Relaxed surfaces of IrB3S3 (Cmc21)

Miller indices refer to the conventional cell with roughly a = 6.6 Å, b = 5.9 Å, c = 8.8 Å. A slab's termination, or an adsorbate's site, needn't be the most stable one. Unless it was free, the lattice is the bulk crystal's, which may come from another functional.

A (100) slab (24 B, 8 Ir and 24 S atoms), relaxed in r2SCAN:
56
Lattice="5.9279 0 0 0 8.7606 0 0 0 27.3273" pbc="T T F"
S 0.509 2.816 6.958
S 5.419 7.196 6.958
B 1.257 1.46 7.713
B 4.671 5.84 7.713
B 0.089 3.776 8.672
B 5.839 8.156 8.672
Ir 1.971 0.076 8.754
S 4.414 0.666 8.756
Ir 3.957 4.457 8.754
S 1.514 5.047 8.756
B 1.77 1.479 10.264
S 0.297 2.676 10.294
B 4.158 5.859 10.264
S 5.631 7.056 10.294
S 3.278 2.659 10.446
S 2.65 7.039 10.446
B 4.736 1.385 10.525
B 1.192 5.765 10.525
S 1.564 0.576 12.018
B 2.862 3.72 12.015
Ir 0.827 4.351 12.041
S 4.364 4.956 12.018
B 3.066 8.1 12.015
Ir 5.101 8.731 12.041
B 4.78 1.439 13.487
B 1.148 5.819 13.487
S 3.287 2.66 13.587
S 2.641 7.04 13.587
S 0.323 2.66 13.74
S 5.605 7.04 13.74
B 1.816 1.439 13.84
B 4.112 5.819 13.84
S 4.528 0.576 15.309
B 5.826 3.72 15.312
Ir 3.791 4.351 15.286
S 1.4 4.956 15.309
B 0.102 8.1 15.312
Ir 2.137 8.731 15.286
B 1.772 1.385 16.803
B 4.156 5.765 16.803
S 0.314 2.659 16.881
S 5.614 7.039 16.881
S 3.261 2.676 17.033
S 2.667 7.056 17.033
B 4.734 1.479 17.063
B 1.194 5.859 17.063
Ir 4.935 0.076 18.574
S 1.45 0.666 18.572
Ir 0.993 4.457 18.574
S 4.478 5.047 18.572
B 3.053 3.776 18.656
B 2.875 8.156 18.656
B 4.221 1.46 19.614
B 1.707 5.84 19.614
S 3.473 2.816 20.37
S 2.455 7.196 20.37

A (100) slab (36 B, 12 Ir and 36 S atoms), relaxed in r2SCAN with the first 28 atoms held:
84
Lattice="5.9279 0 0 0 8.7606 0 0 0 33.8993" pbc="T T F"
S 0.325 2.693 13.732
S 5.603 7.073 13.732
B 1.815 1.465 13.834
B 4.113 5.845 13.834
Ir 2.135 0 15.307
S 4.539 0.617 15.307
B 5.835 3.746 15.307
Ir 3.793 4.38 15.307
S 1.389 4.997 15.307
B 0.093 8.126 15.307
B 1.815 1.465 16.779
B 4.113 5.845 16.779
S 0.325 2.693 16.881
S 5.603 7.073 16.881
S 3.289 2.693 17.018
S 2.639 7.073 17.018
B 4.778 1.465 17.12
B 1.149 5.845 17.12
Ir 5.099 0 18.593
S 1.575 0.617 18.593
B 2.871 3.746 18.593
Ir 0.829 4.38 18.593
S 4.353 4.997 18.593
B 3.057 8.126 18.593
B 4.778 1.465 20.065
B 1.149 5.845 20.065
S 3.289 2.693 20.167
S 2.639 7.073 20.167
S 0.509 2.847 6.954
S 5.419 7.227 6.954
B 1.256 1.492 7.712
B 4.672 5.873 7.712
B 0.09 3.807 8.669
B 5.838 8.187 8.669
Ir 1.971 0.108 8.752
S 4.413 0.699 8.751
Ir 3.957 4.489 8.752
S 1.515 5.079 8.751
B 1.771 1.512 10.262
S 0.298 2.707 10.29
B 4.157 5.893 10.262
S 5.63 7.087 10.29
S 3.28 2.691 10.445
S 2.648 7.072 10.445
B 4.737 1.417 10.522
B 1.191 5.797 10.522
Ir 5.1 0.002 12.035
S 1.565 0.607 12.02
B 2.861 3.751 12.014
Ir 0.827 4.382 12.035
S 4.363 4.987 12.02
B 3.067 8.132 12.014
B 4.782 1.464 13.494
B 1.146 5.844 13.494
S 3.288 2.692 13.589
S 2.64 7.072 13.589
S 0.324 2.692 20.31
S 5.603 7.072 20.31
B 1.818 1.464 20.405
B 4.11 5.844 20.405
Ir 2.137 0.002 21.864
S 4.529 0.607 21.879
B 5.825 3.751 21.885
Ir 3.791 4.382 21.864
S 1.399 4.987 21.879
B 0.103 8.132 21.885
B 1.773 1.417 23.377
B 4.155 5.797 23.377
S 0.316 2.691 23.454
S 5.612 7.072 23.454
B 4.735 1.512 23.638
S 3.262 2.707 23.609
B 1.193 5.893 23.638
S 2.666 7.087 23.609
Ir 4.935 0.108 25.147
S 1.449 0.699 25.148
Ir 0.993 4.489 25.147
S 4.479 5.079 25.148
B 3.054 3.807 25.231
B 2.874 8.187 25.231
B 4.22 1.492 26.187
B 1.708 5.873 26.187
S 3.473 2.847 26.946
S 2.455 7.227 26.946
